Relaxed structures from a DFT study of interstitial H in Y2O3 (Ia-3)

They can include metastable forms, forms that only their symmetry keeps from distorting, and reference structures, such as a clean host or a free molecule. Many lattices were held, and may come from another functional. Learned potentials proposed many of the starting structures, and made any amorphous part.

A supercell with the defect (1 H, 96 O and 64 Y atoms, net moment 1 μB), relaxed in HSE06:
161
Lattice="0 -10.6089 -10.6089 -10.6089 10.6089 0 10.6089 0 -10.6089" pbc="T T T"
O 6.794 -6.684 -20.174
O 9.561 -9.12 -19.837
O 1.377 -1.046 -19.727
Y 7.607 -5.303 -18.567
Y -2.304 0.001 -18.565
Y 5.304 -2.65 -18.221
Y 0 2.653 -18.218
O 9.227 -6.348 -17.404
O 3.923 -4.259 -17.406
O 1.379 1.045 -17.402
O 6.348 -6.793 -17.295
O 1.043 -3.815 -17.295
O -1.043 -1.49 -17.294
O 6.793 -3.922 -16.96
O 3.815 -1.381 -16.958
O -1.491 1.381 -16.957
Y 7.955 -7.606 -15.914
Y 5.305 -5.305 -15.914
Y 2.652 -3.001 -15.915
Y -2.651 -2.305 -15.915
Y 0 0.001 -15.914
Y 2.652 2.304 -15.914
O 3.813 -6.689 -14.868
O -1.49 -3.924 -14.87
O 9.118 -3.923 -14.871
O 1.491 -1.38 -14.87
O -3.817 1.382 -14.871
O 3.922 -9.577 -14.452
O 4.259 -3.815 -14.534
O -4.258 -1.491 -14.536
O 6.348 -1.49 -14.534
O 1.044 1.491 -14.533
O -1.045 3.815 -14.534
O 6.685 -6.346 -14.426
O 1.38 -4.259 -14.425
O -1.379 -1.045 -14.424
O 3.923 1.044 -14.423
Y 5.3 -7.962 -13.612
Y 0.001 -2.652 -13.61
Y -2.304 -5.303 -13.261
Y 3.001 -5.3 -13.264
Y -2.997 -0.001 -13.264
Y 2.303 0.001 -13.262
Y 7.606 0.001 -13.262
Y -2.305 5.305 -13.262
Y -0.005 -7.954 -12.912
Y -5.302 -2.656 -12.916
Y 5.304 -2.651 -12.913
Y 0 2.653 -12.913
O 1.384 -6.351 -12.1
O -3.923 -4.26 -12.099
O 6.686 -4.257 -12.099
O -6.69 -1.068 -12.107
O 3.924 -1.042 -12.1
O -1.377 1.044 -12.099
H -6.75 1.444 -12.052
O 1.381 4.261 -12.1
O 4.273 -6.766 -11.992
O -1.045 -3.812 -11.991
O 1.044 -1.489 -11.99
O -4.237 1.497 -11.995
O 6.347 1.49 -11.99
O 4.26 3.814 -11.991
O -1.043 6.796 -11.99
O -1.49 -6.684 -11.654
O 3.815 -3.919 -11.654
O -3.819 -1.376 -11.657
O 6.794 -1.38 -11.654
O 1.49 1.382 -11.653
O -1.489 3.926 -11.654
O 1.462 -9.226 -11.641
Y 2.657 -7.606 -10.613
Y 0 -5.304 -10.608
Y 5.307 -5.296 -10.604
Y -2.655 -2.998 -10.61
Y -7.959 -2.308 -10.608
Y 2.651 -2.302 -10.61
Y -5.318 0.014 -10.623
Y 0 0.001 -10.61
Y 5.304 0.001 -10.61
Y 10.6 -0.006 -10.607
Y -2.648 2.307 -10.607
Y 7.955 2.303 -10.609
Y 2.652 3.001 -10.61
Y -0.001 5.305 -10.61
Y -2.652 7.609 -10.61
O 1.489 -3.923 -9.566
O -1.491 -1.379 -9.566
O 3.814 1.381 -9.567
O -3.814 3.927 -9.563
O 1.489 6.684 -9.565
O -1.494 9.226 -9.562
O -6.802 1.386 -9.542
O 1.041 -6.792 -9.229
O -4.261 -3.813 -9.23
O -6.352 -1.485 -9.234
O 4.26 -1.49 -9.229
O -1.044 1.49 -9.228
O 1.043 3.814 -9.229
O -4.257 6.798 -9.227
O -1.382 -4.259 -9.121
O 1.38 -1.044 -9.119
O -3.929 1.047 -9.124
O 6.684 1.045 -9.12
O -6.686 4.262 -9.122
O 3.923 4.261 -9.12
O -1.38 6.348 -9.12
Y -0.002 -2.651 -8.306
Y -5.304 2.654 -8.301
Y 5.304 2.653 -8.307
Y -0.001 7.955 -8.304
Y 2.302 -5.304 -7.958
Y -7.612 -0.003 -7.953
Y -2.307 0.001 -7.959
Y 3.001 0 -7.958
Y -3 5.306 -7.956
Y 2.303 5.304 -7.958
Y -0.002 2.652 -7.609
Y -5.305 7.956 -7.609
O -3.925 -1.044 -6.796
O 1.379 1.045 -6.795
O -1.381 4.261 -6.794
O -6.685 6.347 -6.796
O -3.922 9.562 -6.799
O 1.043 -3.814 -6.686
O -1.046 -1.488 -6.686
O -6.349 1.49 -6.682
O 4.26 1.49 -6.691
O -4.26 3.815 -6.684
O 3.815 -1.382 -6.352
O -1.492 1.382 -6.35
O -9.12 3.924 -6.35
O 1.489 3.925 -6.35
O -3.815 6.685 -6.348
Y -0.001 -5.304 -5.306
Y -2.654 -2.303 -5.306
Y -5.306 0.001 -5.304
Y -0.001 -0.001 -5.305
Y 5.31 -0.003 -5.313
Y 2.649 2.303 -5.309
Y -2.653 3.001 -5.304
Y -5.306 5.305 -5.305
Y -0.001 5.305 -5.305
Y -7.958 7.609 -5.305
O 1.487 -1.38 -4.264
O -3.816 1.381 -4.261
O -6.795 3.924 -4.261
O 1.046 1.491 -3.92
O -1.045 3.816 -3.925
O -6.35 6.793 -3.926
O -1.382 -1.043 -3.816
O -3.924 4.261 -3.814
O -9.229 6.35 -3.816
Y 0 -2.651 -3.003
Y -5.306 2.653 -3.002
Y -7.609 5.304 -2.653
Y 2.301 0.004 -2.648
O -1.385 1.044 -1.49
O -9.566 9.122 -1.382
O -6.795 6.681 -1.044
Y -5.305 5.304 -0.001
